Relaxed structures from a DFT study of a single Cu adatom on one layer of pseudomorphic Ni on Co(0001)

They can include metastable forms and reference structures, such as a clean host or a free molecule. Learned potentials proposed many of the starting structures, and made any amorphous part.

A clean slab (Co48Ni16, net moment 102.4 μB), relaxed in r2SCAN+rVV10 with the first 32 atoms held:
64
Lattice="9.8556 0 0 4.9278 8.5352 0 0 0 21.5" pbc="T T F"
Co 0 0 2
Co 2.464 0 2
Co 4.928 0 2
Co 7.392 0 2
Co 1.232 2.134 2
Co 3.696 2.134 2
Co 6.16 2.134 2
Co 8.624 2.134 2
Co 2.464 4.268 2
Co 4.928 4.268 2
Co 7.392 4.268 2
Co 9.856 4.268 2
Co 3.696 6.401 2
Co 6.16 6.401 2
Co 8.624 6.401 2
Co 11.088 6.401 2
Co 2.464 1.423 4.003
Co 4.928 1.423 4.003
Co 7.392 1.423 4.003
Co 9.856 1.423 4.003
Co 3.696 3.556 4.003
Co 6.16 3.556 4.003
Co 8.624 3.556 4.003
Co 11.088 3.556 4.003
Co 4.928 5.69 4.003
Co 7.392 5.69 4.003
Co 9.856 5.69 4.003
Co 12.319 5.69 4.003
Co 6.16 7.824 4.003
Co 8.624 7.824 4.003
Co 11.088 7.824 4.003
Co 13.551 7.824 4.003
Co 0 0 6.021
Co 2.464 0 6.021
Co 4.928 0 6.021
Co 7.392 0 6.021
Co 1.232 2.134 6.021
Co 3.696 2.134 6.021
Co 6.16 2.134 6.021
Co 8.624 2.134 6.021
Co 2.464 4.268 6.021
Co 4.928 4.268 6.021
Co 7.392 4.268 6.021
Co 9.856 4.268 6.021
Co 3.696 6.401 6.021
Co 6.16 6.401 6.021
Co 8.624 6.401 6.021
Co 11.088 6.401 6.021
Ni 2.464 1.423 8.001
Ni 4.928 1.423 8.001
Ni 7.392 1.423 8.001
Ni 9.856 1.423 8.001
Ni 3.696 3.556 8.001
Ni 6.16 3.556 8.001
Ni 8.624 3.556 8.001
Ni 11.088 3.556 8.001
Ni 4.928 5.69 8.001
Ni 7.392 5.69 8.001
Ni 9.856 5.69 8.001
Ni 12.319 5.69 8.001
Ni 6.16 7.824 8.001
Ni 8.624 7.824 8.001
Ni 11.088 7.824 8.001
Ni 13.551 7.824 8.001

A clean slab (Co48Ni16, net moment 96 μB), relaxed in RPBE with the first 32 atoms held:
64
Lattice="10.0624 0 0 5.0312 8.7143 0 0 0 21.9511" pbc="T T F"
Co 0 0 2.042
Co 2.516 0 2.042
Co 5.031 0 2.042
Co 7.547 0 2.042
Co 1.258 2.179 2.042
Co 3.773 2.179 2.042
Co 6.289 2.179 2.042
Co 8.805 2.179 2.042
Co 2.516 4.357 2.042
Co 5.031 4.357 2.042
Co 7.547 4.357 2.042
Co 10.062 4.357 2.042
Co 3.773 6.536 2.042
Co 6.289 6.536 2.042
Co 8.805 6.536 2.042
Co 11.32 6.536 2.042
Co 2.516 1.452 4.087
Co 5.031 1.452 4.087
Co 7.547 1.452 4.087
Co 10.062 1.452 4.087
Co 3.773 3.631 4.087
Co 6.289 3.631 4.087
Co 8.805 3.631 4.087
Co 11.32 3.631 4.087
Co 5.031 5.809 4.087
Co 7.547 5.809 4.087
Co 10.062 5.809 4.087
Co 12.578 5.809 4.087
Co 6.289 7.988 4.087
Co 8.805 7.988 4.087
Co 11.32 7.988 4.087
Co 13.836 7.988 4.087
Co 0 0 6.13
Co 2.516 0 6.13
Co 5.031 0 6.13
Co 7.547 0 6.13
Co 1.258 2.179 6.13
Co 3.773 2.179 6.13
Co 6.289 2.179 6.13
Co 8.805 2.179 6.13
Co 2.516 4.357 6.13
Co 5.031 4.357 6.13
Co 7.547 4.357 6.13
Co 10.062 4.357 6.13
Co 3.773 6.536 6.13
Co 6.289 6.536 6.13
Co 8.805 6.536 6.13
Co 11.32 6.536 6.13
Ni 2.516 1.452 8.136
Ni 5.031 1.452 8.136
Ni 7.547 1.452 8.136
Ni 10.062 1.452 8.136
Ni 3.773 3.631 8.136
Ni 6.289 3.631 8.136
Ni 8.805 3.631 8.136
Ni 11.32 3.631 8.136
Ni 5.031 5.809 8.136
Ni 7.547 5.809 8.136
Ni 10.062 5.809 8.136
Ni 12.578 5.809 8.136
Ni 6.289 7.988 8.136
Ni 8.805 7.988 8.136
Ni 11.32 7.988 8.136
Ni 13.836 7.988 8.136
